Relaxed surfaces of Al5FeZr3 (P-3m1)

Miller indices refer to the conventional cell with roughly a = 5.3 Å, c = 12.7 Å. A slab's termination, or an adsorbate's site, needn't be the most stable one. Unless it was free, the lattice is the bulk crystal's, which may come from another functional.

A (0001) slab (40 Al, 8 Fe and 24 Zr atoms), relaxed in r2SCAN with the first 24 atoms held:
72
Lattice="9.1509 0 0 0 10.5578 0 0 0 26.118" pbc="T T F"
Al 4.575 -0.001 11.697
Al 2.288 1.32 11.697
Al 6.863 1.32 11.697
Al 0 2.641 11.697
Al 2.288 3.959 11.697
Al 6.863 3.959 11.697
Al 4.575 5.278 11.697
Al 2.288 6.599 11.697
Al 6.863 6.599 11.697
Al 0 7.919 11.697
Al 2.288 9.238 11.697
Al 6.863 9.238 11.697
Zr 0.004 0 13.32
Zr 4.58 2.64 13.32
Zr 0.004 5.279 13.32
Zr 4.58 7.919 13.32
Fe 1.522 2.642 13.791
Fe 6.098 5.276 13.791
Fe 1.522 7.921 13.791
Fe 6.098 10.555 13.791
Zr 3.048 0 14.348
Zr 7.623 2.639 14.348
Zr 3.048 5.279 14.348
Zr 7.623 7.918 14.348
Al 1.521 0.003 7.574
Al 3.815 1.324 7.585
Al 8.391 1.316 7.585
Al 6.096 2.637 7.574
Al 3.824 3.957 7.581
Al 8.4 3.961 7.581
Al 1.521 5.281 7.574
Al 3.815 6.603 7.585
Al 8.391 6.594 7.585
Al 6.096 7.916 7.574
Al 3.824 9.236 7.581
Al 8.4 9.24 7.581
Zr 1.531 2.646 8.916
Zr 6.106 5.273 8.916
Zr 1.531 7.924 8.916
Zr 6.106 10.552 8.916
Fe 7.627 2.643 9.637
Fe 3.051 5.275 9.637
Fe 7.627 7.922 9.637
Fe 3.051 10.554 9.637
Zr 9.144 0.005 10.119
Zr 4.569 2.635 10.119
Zr 9.144 5.284 10.119
Zr 4.569 7.914 10.119
Al 7.607 0.003 15.902
Al 0.767 1.334 15.898
Al 5.343 1.306 15.898
Al 3.031 2.637 15.902
Al 0.766 3.945 15.905
Al 5.342 3.973 15.905
Al 7.607 5.282 15.902
Al 0.767 6.613 15.898
Al 5.343 6.584 15.898
Al 3.031 7.915 15.902
Al 0.766 9.224 15.905
Al 5.342 9.252 15.905
Zr 3.052 0.012 17.513
Zr 7.627 2.628 17.513
Zr 3.052 5.291 17.513
Zr 7.627 7.906 17.513
Al 9.138 0.007 18.311
Al 4.562 2.632 18.311
Al 9.138 5.286 18.311
Al 4.562 7.911 18.311
Zr 6.086 0.001 18.476
Zr 1.511 2.639 18.476
Zr 6.086 5.28 18.476
Zr 1.511 7.917 18.476

A (10-10) slab (80 Al, 16 Fe and 48 Zr atoms, net moment 5.6 μB), relaxed in r2SCAN with the first 80 atoms held:
144
Lattice="10.5578 0 0 5.2789 12.8103 0 0 0 33.3058" pbc="T T F"
Al 2.639 0 12.079
Al 7.918 0 12.079
Zr 2.64 4.782 12.075
Zr 7.919 4.782 12.075
Al 5.278 6.405 12.079
Al 10.557 6.405 12.079
Zr 7.919 8.028 12.084
Zr 13.198 8.028 12.084
Al 6.581 10.6 12.853
Al 9.257 10.601 12.851
Al 11.86 10.6 12.853
Al 14.535 10.601 12.851
Zr 5.277 0.516 13.603
Zr 10.556 0.516 13.603
Al 2.639 2.209 13.626
Al 7.918 2.209 13.626
Zr 5.279 3.754 13.607
Zr 10.558 3.754 13.607
Fe 5.276 8.499 13.602
Fe 10.555 8.499 13.602
Al 3.959 6.405 14.367
Al 6.599 6.405 14.367
Al 9.238 6.405 14.367
Al 11.878 6.405 14.367
Fe 2.642 4.311 15.133
Fe 7.921 4.311 15.133
Zr 7.918 9.056 15.127
Zr 13.197 9.056 15.127
Al 5.279 10.602 15.109
Al 10.558 10.602 15.109
Zr 7.92 12.294 15.131
Zr 13.199 12.294 15.131
Al 1.338 2.211 15.881
Al 3.941 2.209 15.884
Al 6.617 2.211 15.881
Al 9.22 2.209 15.884
Al 0.001 0 16.655
Al 5.28 0 16.655
Zr 5.279 4.782 16.651
Zr 10.557 4.782 16.651
Al 2.641 6.405 16.655
Al 7.919 6.405 16.655
Zr 5.279 8.028 16.659
Zr 10.557 8.028 16.659
Al 6.617 10.6 17.429
Al 9.22 10.601 17.426
Al 11.895 10.6 17.429
Al 14.499 10.601 17.426
Zr 2.641 0.516 18.179
Zr 7.92 0.516 18.179
Al 5.279 2.209 18.201
Al 10.558 2.209 18.201
Zr 2.639 3.754 18.182
Zr 7.918 3.754 18.182
Fe 7.921 8.499 18.177
Fe 13.2 8.499 18.177
Al 3.959 6.405 18.943
Al 6.599 6.405 18.943
Al 9.238 6.405 18.943
Al 11.878 6.405 18.943
Fe 5.276 4.311 19.708
Fe 10.555 4.311 19.708
Zr 5.279 9.056 19.703
Zr 10.558 9.056 19.703
Al 7.918 10.602 19.684
Al 13.197 10.602 19.684
Zr 5.277 12.294 19.707
Zr 10.556 12.294 19.707
Al 1.302 2.211 20.457
Al 3.978 2.209 20.459
Al 6.581 2.211 20.457
Al 9.257 2.209 20.459
Al 2.639 0 21.23
Al 7.918 0 21.23
Zr 2.64 4.782 21.226
Zr 7.919 4.782 21.226
Al 5.278 6.405 21.23
Al 10.557 6.405 21.23
Zr 7.919 8.028 21.234
Zr 13.198 8.028 21.234
Al 2.634 6.347 7.429
Al 7.91 6.369 7.438
Zr 10.534 4.915 7.715
Zr 5.25 7.941 7.663
Zr 10.576 7.974 7.662
Al 5.297 12.78 7.677
Zr 5.267 4.856 7.75
Al 6.625 10.619 8.211
Al 14.501 10.635 8.205
Al 9.291 10.641 8.321
Al 11.841 10.626 8.311
Al 5.28 2.102 8.846
Al 10.566 2.218 8.87
Fe 7.959 8.528 9.008
Fe 13.198 8.523 8.993
Zr 2.606 0.508 9.066
Zr 7.972 0.509 9.068
Zr 2.651 3.771 9.113
Zr 7.918 3.772 9.113
Al 3.94 6.429 9.799
Al 6.612 6.439 9.796
Al 9.219 6.429 9.809
Al 11.893 6.422 9.801
Fe 5.278 4.305 10.505
Fe 10.56 4.308 10.508
Zr 5.273 9.073 10.529
Al 7.913 10.617 10.518
Al 13.203 10.621 10.513
Zr 10.56 12.304 10.532
Zr 10.562 9.043 10.572
Zr 5.279 12.309 10.623
Al 1.3 2.207 11.257
Al 3.99 2.2 11.252
Al 6.572 2.202 11.253
Al 9.264 2.206 11.265
Al 6.571 10.607 22.033
Al 9.264 10.613 22.039
Al 11.851 10.597 22.045
Al 14.555 10.619 22.021
Zr 5.279 0.508 22.663
Zr 10.555 0.515 22.765
Al 2.663 2.134 22.762
Al 7.891 2.137 22.76
Zr 10.559 3.81 22.846
Fe 5.267 8.504 22.808
Fe 10.508 8.495 22.798
Zr 5.27 3.783 22.898
Al 3.935 6.41 23.549
Al 6.629 6.413 23.53
Al 9.212 6.419 23.543
Al 11.91 6.43 23.529
Fe 2.636 4.265 24.006
Fe 7.921 4.266 24.011
Zr 13.279 9.089 24.135
Zr 7.892 9.096 24.155
Zr 7.966 12.247 24.227
Zr 13.156 12.247 24.221
Al 10.57 10.544 24.409
Al 5.285 10.699 24.385
Al 1.311 2.184 24.924
Al 9.249 2.183 24.92
Al 3.937 2.149 25.057
Al 6.621 2.16 25.054
Al 10.568 12.8 25.582

A (10-12) slab (80 Al, 16 Fe and 48 Zr atoms, net moment 6.3 μB), relaxed in r2SCAN with the first 62 atoms held:
144
Lattice="10.5578 0 0 5.2789 15.7431 0 0 0 29.8923" pbc="T T F"
Zr 7.918 8.257 11.819
Zr 13.197 8.257 11.819
Al 6.581 15.332 12.177
Al 9.257 15.329 12.178
Al 11.86 15.332 12.177
Al 14.535 15.329 12.178
Zr 5.279 6.53 12.468
Zr 10.557 6.53 12.468
Al 5.279 9.525 12.702
Al 10.558 9.525 12.702
Fe 5.276 1.733 12.789
Fe 10.555 1.733 12.789
Zr 5.277 12.618 13.061
Zr 10.556 12.618 13.061
Al 1.32 3.882 13.383
Al 3.959 3.882 13.383
Al 6.599 3.882 13.383
Al 9.238 3.882 13.383
Zr 7.92 10.89 13.704
Zr 13.199 10.89 13.704
Fe 2.642 6.031 13.977
Fe 7.921 6.031 13.977
Al 7.918 13.982 14.063
Al 13.197 13.982 14.063
Zr 2.64 1.234 14.298
Zr 7.919 1.234 14.298
Al 3.941 8.178 14.588
Al 6.617 8.175 14.589
Al 9.22 8.178 14.588
Al 11.895 8.175 14.589
Zr 5.279 15.25 14.946
Zr 10.558 15.25 14.946
Al 5.278 2.552 15.244
Al 10.557 2.552 15.244
Al 5.28 10.424 15.244
Al 10.559 10.424 15.244
Zr 5.279 5.598 15.542
Zr 10.558 5.598 15.542
Al 6.617 12.673 15.9
Al 9.22 12.67 15.901
Al 11.895 12.673 15.9
Al 14.499 12.67 15.901
Zr 2.64 3.871 16.191
Zr 7.919 3.871 16.191
Al 2.639 6.866 16.425
Al 7.918 6.866 16.425
Fe 7.921 14.817 16.512
Fe 13.2 14.817 16.512
Zr 7.92 9.958 16.784
Zr 13.199 9.958 16.784
Al 1.32 1.223 17.106
Al 3.959 1.223 17.106
Al 6.599 1.223 17.106
Al 9.238 1.223 17.106
Zr 5.277 8.23 17.427
Zr 10.556 8.23 17.427
Fe 5.276 3.372 17.7
Fe 10.555 3.372 17.7
Al 5.279 11.323 17.786
Al 10.558 11.323 17.786
Zr 5.279 14.318 18.021
Zr 10.557 14.318 18.021
Zr 5.155 4.837 7.758
Al 5.274 7.974 7.769
Al 10.554 8.091 7.808
Al 5.278 15.596 7.996
Al 10.559 15.556 7.977
Zr 5.282 10.8 8.266
Zr 10.556 10.85 8.272
Al 3.921 2.16 8.389
Al 6.611 2.198 8.375
Al 1.339 2.211 8.478
Al 9.21 2.188 8.483
Zr 7.948 9.154 8.773
Zr 13.17 9.15 8.765
Al 7.907 12.267 8.808
Al 13.212 12.264 8.803
Fe 2.761 4.3 9.134
Fe 7.81 4.247 9.251
Zr 7.92 15.288 9.32
Zr 13.197 15.286 9.315
Al 9.253 6.547 9.639
Al 11.866 6.539 9.622
Al 3.963 6.597 9.716
Al 6.589 6.569 9.663
Zr 5.282 13.509 9.992
Zr 10.564 13.51 9.993
Fe 5.283 8.74 10.231
Al 5.279 0.925 10.349
Fe 10.561 8.708 10.294
Al 10.562 0.941 10.38
Zr 5.281 3.927 10.547
Zr 10.539 3.928 10.468
Al 3.963 10.851 10.846
Al 6.598 10.853 10.854
Al 9.244 10.86 10.866
Al 11.875 10.856 10.864
Zr 2.639 2.17 11.222
Zr 7.921 2.174 11.22
Al 2.621 5.237 11.532
Al 7.936 5.252 11.546
Al 7.917 13.092 11.489
Al 13.202 13.09 11.488
Al 3.974 5.502 18.319
Al 6.578 5.504 18.312
Al 9.266 5.52 18.322
Al 11.856 5.514 18.334
Zr 7.932 12.533 18.683
Zr 13.187 12.533 18.686
Al 7.923 15.56 18.926
Al 13.19 15.551 18.923
Al 2.625 7.753 18.981
Al 7.934 7.754 18.973
Zr 2.635 2.943 19.26
Zr 7.918 2.951 19.262
Al 3.972 9.967 19.592
Al 6.591 9.969 19.591
Al 9.246 9.99 19.639
Al 11.873 9.994 19.641
Zr 5.274 1.183 20.027
Zr 10.553 1.175 20.035
Fe 10.554 12.212 20.174
Al 5.273 4.262 20.254
Al 10.561 4.3 20.283
Zr 5.287 7.333 20.393
Fe 5.286 12.109 20.373
Zr 10.564 7.381 20.491
Al 6.582 14.25 20.84
Al 14.541 14.258 20.839
Al 9.254 14.267 20.866
Al 11.869 14.263 20.877
Zr 2.628 5.584 21.075
Zr 7.918 5.574 21.063
Fe 2.643 0.794 21.186
Fe 7.936 0.798 21.174
Al 13.318 8.55 21.635
Al 7.806 8.555 21.631
Zr 7.848 11.647 21.59
Zr 13.283 11.658 21.587
Al 1.367 2.857 22.023
Al 3.916 2.866 22.021
Al 6.643 2.861 22.025
Al 9.196 2.864 22.031
Zr 5.282 9.974 22.148

A (11-22) slab (80 Al, 16 Fe and 48 Zr atoms, net moment 6.4 μB), relaxed in r2SCAN with the first 88 atoms held:
144
Lattice="9.1509 0 0 0.0001 13.8554 0 0 0 35.2811" pbc="T T F"
Zr 1.524 2.54 11.738
Al 0.771 5.555 11.901
Al 5.346 5.569 11.935
Zr 0.004 8.444 12.158
Fe 6.098 8.007 12.335
Al 6.121 0.975 12.381
Zr 3.048 7.494 12.55
Al 2.288 10.447 12.76
Al 6.863 10.447 12.76
Zr 1.528 13.401 12.97
Al 7.605 6.065 13.139
Fe 7.629 12.888 13.185
Zr 4.571 12.451 13.362
Al 3.804 1.484 13.618
Al 8.38 1.47 13.584
Zr 3.052 4.499 13.782
Al 0 4.023 13.981
Al 0 10.951 13.981
Zr 6.099 3.545 14.175
Al 5.349 6.562 14.341
Al 0.774 6.576 14.374
Zr 4.58 9.45 14.599
Al 1.546 1.981 14.822
Fe 1.522 9.015 14.781
Zr 7.623 8.499 14.99
Al 2.288 11.453 15.2
Al 6.863 11.453 15.2
Zr 6.103 0.552 15.411
Fe 3.053 0.036 15.62
Al 3.029 7.07 15.579
Zr 9.147 13.456 15.802
Al 3.802 2.475 16.026
Al 8.377 2.488 16.059
Zr 7.627 5.506 16.225
Al 4.575 5.028 16.42
Al 4.575 11.955 16.419
Zr 1.524 4.551 16.619
Al 0.771 7.566 16.782
Al 5.346 7.58 16.816
Zr 0.004 10.455 17.038
Fe 6.098 10.019 17.216
Al 6.121 2.986 17.261
Zr 3.048 9.505 17.431
Al 2.288 12.459 17.641
Al 6.863 12.459 17.641
Zr 1.527 1.557 17.85
Al 7.605 8.076 18.02
Fe 7.629 1.043 18.066
Zr 4.571 0.607 18.243
Al 3.804 3.496 18.499
Al 8.38 3.482 18.465
Zr 3.052 6.51 18.663
Al 0 6.034 18.862
Al 0 12.962 18.862
Zr 6.099 5.556 19.056
Al 5.349 8.574 19.222
Al 0.774 8.587 19.255
Zr 4.58 11.461 19.479
Al 1.546 3.992 19.703
Fe 1.522 11.026 19.661
Zr 7.623 10.51 19.871
Al 2.288 13.464 20.081
Al 6.863 13.464 20.081
Zr 6.103 2.563 20.291
Fe 3.053 2.047 20.501
Al 3.029 9.081 20.459
Zr 9.147 1.612 20.682
Al 3.802 4.486 20.907
Al 8.377 4.499 20.94
Zr 7.627 7.517 21.106
Al 4.575 0.111 21.3
Al 4.575 7.039 21.3
Zr 1.524 6.563 21.499
Al 0.771 9.578 21.663
Al 5.346 9.592 21.697
Zr 0.004 12.466 21.919
Al 6.121 4.997 22.142
Fe 6.098 12.03 22.096
Zr 3.048 11.516 22.312
Al 2.288 0.615 22.521
Al 6.863 0.615 22.521
Zr 1.527 3.568 22.731
Fe 7.629 3.055 22.946
Al 7.605 10.087 22.9
Zr 4.571 2.618 23.123
Al 8.38 5.493 23.346
Al 3.804 5.507 23.38
Zr 3.052 8.522 23.543
Al 6.097 12.72 7.611
Al 2.464 8.548 7.952
Al 6.65 8.504 7.979
Zr 1.593 11.42 8.27
Fe 7.547 10.944 8.496
Zr 4.572 10.465 8.573
Al 3.856 13.44 8.62
Al 8.316 13.391 8.66
Zr 3.074 2.585 9.009
Al 9.138 8.931 8.984
Al 9.046 2.132 9.173
Zr 6.054 1.521 9.338
Al 5.49 4.449 9.381
Al 0.697 4.549 9.461
Zr 4.561 7.445 9.711
Al 1.539 0.074 9.899
Fe 1.504 7.012 9.887
Zr 7.616 6.52 10.129
Al 2.249 9.44 10.36
Al 6.87 9.426 10.375
Zr 6.097 12.42 10.596
Al 3.037 5.043 10.673
Fe 3.007 11.905 10.661
Zr 9.142 11.481 10.874
Al 3.802 0.473 11.114
Al 8.376 0.499 11.174
Zr 7.614 3.513 11.371
Al 4.579 3.034 11.534
Al 4.563 9.947 11.556
Al 0.007 1.11 23.718
Al 9.142 8.021 23.751
Zr 6.112 7.539 23.901
Al 5.346 10.547 24.103
Al 0.764 10.587 24.167
Zr 4.561 13.422 24.374
Al 1.554 6.01 24.612
Fe 1.555 13.03 24.65
Zr 7.615 12.488 24.678
Al 2.279 1.653 25.028
Al 6.894 1.677 25.021
Zr 6.105 4.527 25.104
Fe 3.205 4.033 25.312
Zr 9.13 3.607 25.419
Al 3.027 10.967 25.364
Al 3.896 6.486 25.838
Al 8.237 6.58 25.9
Zr 7.661 9.528 25.934
Al 4.674 8.905 26.097
Al 4.578 2.082 26.212
Zr 1.504 8.47 26.267
Zr 0.024 0.497 26.629
Al 5.39 11.456 26.636
Fe 6.018 0.038 26.717
Al 0.698 11.46 26.668
Zr 2.992 13.437 26.966
Al 7.586 12.212 27.674

A (11-20) slab (80 Al, 16 Fe and 48 Zr atoms), relaxed in r2SCAN:
144
Lattice="9.1509 0 0 0.0002 25.6207 0 0 0 25.5578" pbc="T T F"
Al 0.54 2.132 7.621
Al 2.419 6.375 7.624
Al 8.58 10.641 7.629
Al 0.54 14.942 7.621
Al 2.419 19.186 7.624
Al 8.58 23.452 7.629
Al 2.981 2.158 8.751
Al 0.009 6.42 8.792
Al 6.153 10.635 8.778
Al 2.981 14.969 8.751
Al 0.009 19.23 8.792
Al 6.154 23.446 8.778
Zr 7.645 0.493 8.864
Zr 7.693 3.775 8.948
Fe 1.489 4.297 8.902
Zr 4.512 7.96 8.917
Zr 1.493 9.008 8.933
Zr 1.51 12.314 8.87
Al 4.571 12.802 8.872
Zr 7.645 13.303 8.864
Zr 7.693 16.585 8.948
Fe 1.489 17.107 8.902
Zr 4.512 20.77 8.917
Zr 1.493 21.818 8.933
Zr 1.51 25.124 8.87
Al 4.571 25.613 8.872
Zr 4.515 4.788 8.976
Fe 7.707 8.549 8.983
Zr 4.515 17.599 8.976
Fe 7.707 21.359 8.983
Al 5.361 2.193 10.027
Al 6.83 6.405 10.004
Al 3.789 10.604 10.034
Al 5.361 15.003 10.027
Al 6.83 19.216 10.004
Al 3.789 23.415 10.034
Al 0.786 2.189 10.166
Al 2.244 6.395 10.211
Al 8.353 10.668 10.188
Al 0.786 14.999 10.166
Al 2.244 19.206 10.211
Al 8.353 23.478 10.188
Zr 3.053 3.752 11.443
Fe 6.116 4.309 11.381
Fe 3.052 8.521 11.432
Zr 6.086 9.068 11.425
Zr 3.053 16.563 11.443
Fe 6.116 17.12 11.381
Fe 3.052 21.331 11.432
Zr 6.086 21.878 11.425
Al 0.009 0.008 11.495
Zr 3.038 0.509 11.462
Al 7.602 2.2 11.459
Zr 0.005 4.783 11.486
Al 4.573 6.414 11.47
Zr 0.002 8.039 11.489
Al 1.556 10.618 11.474
Zr 6.111 12.313 11.456
Al 0.009 12.818 11.495
Zr 3.038 13.32 11.462
Al 7.602 15.01 11.459
Zr 0.005 17.593 11.486
Al 4.573 19.224 11.47
Zr 0.002 20.85 11.489
Al 1.556 23.428 11.474
Zr 6.111 25.124 11.456
Al 5.333 2.228 12.706
Al 6.875 6.415 12.725
Al 3.825 10.609 12.703
Al 5.333 15.038 12.706
Al 6.875 19.225 12.725
Al 3.825 23.42 12.703
Al 2.299 6.415 12.833
Al 2.299 19.225 12.833
Al 0.758 2.228 12.852
Al 8.401 10.609 12.854
Al 0.758 15.038 12.852
Al 8.401 23.42 12.854
Al 4.584 0.008 14.063
Zr 7.614 0.509 14.096
Al 3.026 2.2 14.099
Zr 7.628 3.752 14.115
Zr 4.581 4.783 14.071
Al 9.148 6.414 14.088
Zr 4.577 8.039 14.069
Fe 7.627 8.521 14.126
Zr 1.511 9.068 14.133
Al 6.131 10.618 14.084
Zr 1.536 12.313 14.101
Al 4.584 12.818 14.063
Zr 7.614 13.32 14.096
Al 3.026 15.01 14.099
Zr 7.628 16.563 14.115
Zr 4.581 17.593 14.071
Al 9.148 19.224 14.088
Zr 4.577 20.85 14.069
Fe 7.628 21.331 14.126
Zr 1.511 21.878 14.133
Al 6.131 23.428 14.084
Zr 1.536 25.124 14.101
Fe 1.54 4.309 14.177
Fe 1.54 17.12 14.177
Al 6.819 6.395 15.347
Al 6.819 19.206 15.347
Al 5.361 2.189 15.392
Al 3.777 10.668 15.369
Al 5.362 14.999 15.392
Al 3.777 23.478 15.369
Al 0.785 2.193 15.531
Al 8.364 10.604 15.524
Al 0.785 15.003 15.531
Al 8.364 23.415 15.524
Al 2.254 6.405 15.554
Al 2.254 19.216 15.554
Zr 3.118 3.775 16.61
Zr 9.09 4.788 16.582
Zr 9.088 7.96 16.641
Fe 3.131 8.549 16.574
Zr 6.068 9.008 16.625
Zr 3.118 16.585 16.61
Zr 9.09 17.599 16.582
Zr 9.088 20.77 16.641
Fe 3.132 21.359 16.574
Zr 6.068 21.818 16.625
Zr 3.069 0.493 16.694
Fe 6.064 4.297 16.656
Zr 6.085 12.314 16.688
Al 9.146 12.802 16.685
Zr 3.07 13.303 16.694
Fe 6.064 17.107 16.656
Zr 6.085 25.124 16.688
Al 9.146 25.613 16.685
Al 7.556 2.158 16.807
Al 4.584 6.42 16.766
Al 1.578 10.635 16.78
Al 7.557 14.969 16.807
Al 4.584 19.23 16.766
Al 1.578 23.446 16.78
Al 5.116 2.132 17.937
Al 6.994 6.375 17.934
Al 4.004 10.641 17.929
Al 5.116 14.942 17.937
Al 6.994 19.186 17.934
Al 4.004 23.452 17.929

A (01-12) slab (80 Al, 16 Fe and 48 Zr atoms), relaxed in r2SCAN with the first 72 atoms held:
144
Lattice="10.5578 0 0 5.2789 15.743 0 0 0 30.7649" pbc="T T F"
Zr 5.279 1.43 12.095
Zr 10.557 1.43 12.095
Zr 5.277 6.673 12.095
Zr 10.556 6.673 12.095
Zr 5.279 11.921 12.096
Zr 10.558 11.921 12.096
Al 2.641 0.107 13.035
Al 7.919 0.107 13.035
Al 7.918 7.979 13.035
Al 13.196 7.979 13.035
Al 7.918 10.674 13.009
Al 13.197 10.674 13.009
Fe 7.921 13.261 13.014
Fe 13.2 13.261 13.014
Fe 2.642 2.696 13.056
Fe 7.921 2.696 13.056
Al 2.639 5.283 13.061
Al 7.918 5.283 13.061
Zr 5.279 4.036 13.974
Zr 10.558 4.036 13.974
Zr 5.277 9.284 13.974
Zr 10.556 9.284 13.974
Zr 5.279 14.527 13.975
Zr 10.557 14.527 13.975
Al 6.617 11.987 14.843
Al 9.22 11.987 14.846
Al 11.895 11.987 14.843
Al 14.499 11.987 14.846
Al 1.32 1.437 14.896
Al 3.959 1.437 14.896
Al 6.599 1.437 14.896
Al 9.238 1.437 14.896
Al 3.978 6.629 14.946
Al 6.581 6.629 14.949
Al 9.257 6.629 14.946
Al 11.86 6.629 14.949
Zr 2.64 4.09 15.818
Zr 7.919 4.09 15.818
Zr 7.92 9.332 15.818
Zr 13.199 9.332 15.818
Zr 7.918 14.581 15.819
Zr 13.197 14.581 15.819
Fe 5.276 0.178 16.737
Fe 10.555 0.178 16.737
Al 5.279 13.334 16.732
Al 10.558 13.334 16.732
Al 5.278 2.767 16.758
Al 10.557 2.767 16.758
Fe 5.276 5.355 16.779
Fe 10.555 5.355 16.779
Al 5.279 7.942 16.784
Al 10.558 7.942 16.784
Al 5.28 10.638 16.758
Al 10.559 10.638 16.758
Zr 2.64 1.443 17.698
Zr 7.919 1.443 17.698
Zr 2.639 6.695 17.697
Zr 7.918 6.695 17.697
Zr 7.92 11.944 17.698
Zr 13.199 11.944 17.698
Al 3.959 4.096 18.619
Al 6.599 4.096 18.619
Al 9.238 4.096 18.619
Al 11.878 4.096 18.619
Al 6.581 14.647 18.566
Al 9.257 14.647 18.57
Al 11.86 14.647 18.566
Al 14.535 14.647 18.57
Al 3.941 9.289 18.669
Al 6.617 9.289 18.672
Al 9.22 9.289 18.669
Al 11.895 9.289 18.672
Al 1.371 1.264 7.576
Al 3.907 1.28 7.563
Al 6.65 1.264 7.576
Al 9.186 1.28 7.563
Zr 2.639 4.009 8.481
Zr 7.918 4.009 8.481
Zr 7.942 14.544 8.492
Zr 13.221 14.544 8.492
Al 5.283 5.445 9.212
Al 10.562 5.445 9.212
Al 5.27 8.024 9.245
Al 10.548 8.024 9.245
Al 5.303 13.158 9.202
Al 10.582 13.158 9.202
Fe 5.267 0.03 9.319
Fe 10.546 0.03 9.319
Al 5.279 2.674 9.307
Al 10.558 2.674 9.307
Fe 5.269 10.689 9.535
Fe 10.548 10.689 9.535
Zr 2.638 6.695 10.22
Zr 7.917 6.695 10.22
Zr 2.643 1.451 10.284
Zr 7.922 1.451 10.284
Zr 7.928 11.865 10.266
Zr 13.207 11.865 10.266
Al 6.599 14.505 11.143
Al 9.244 14.496 11.141
Al 11.878 14.505 11.143
Al 14.523 14.496 11.141
Al 3.944 4.026 11.193
Al 6.611 4.03 11.197
Al 9.223 4.026 11.193
Al 11.89 4.03 11.197
Al 3.986 9.271 11.176
Al 6.567 9.268 11.174
Al 9.265 9.271 11.176
Al 11.845 9.268 11.174
Zr 5.279 1.425 19.548
Zr 10.558 1.425 19.548
Zr 5.281 6.766 19.509
Zr 10.56 6.766 19.509
Zr 5.279 11.983 19.545
Zr 10.558 11.983 19.545
Al 2.641 5.475 20.428
Al 7.92 5.475 20.428
Al 2.64 0.256 20.469
Al 7.919 0.256 20.469
Fe 2.637 2.885 20.509
Fe 7.916 2.885 20.509
Fe 7.918 8.061 20.538
Fe 13.197 8.061 20.538
Al 7.919 13.237 20.545
Al 13.198 13.237 20.545
Al 7.92 10.65 20.606
Al 13.198 10.65 20.606
Zr 5.272 9.279 21.321
Zr 10.551 9.279 21.321
Zr 5.28 14.632 21.33
Zr 10.559 14.632 21.33
Zr 5.275 4.117 21.379
Zr 10.554 4.117 21.379
Al 1.289 1.587 22.301
Al 3.99 1.584 22.314
Al 6.568 1.587 22.301
Al 9.269 1.584 22.314
Al 3.975 6.739 22.325
Al 6.577 6.74 22.317
Al 9.253 6.739 22.325
Al 11.856 6.74 22.317
Zr 2.635 4.087 22.968
Zr 7.914 4.087 22.968
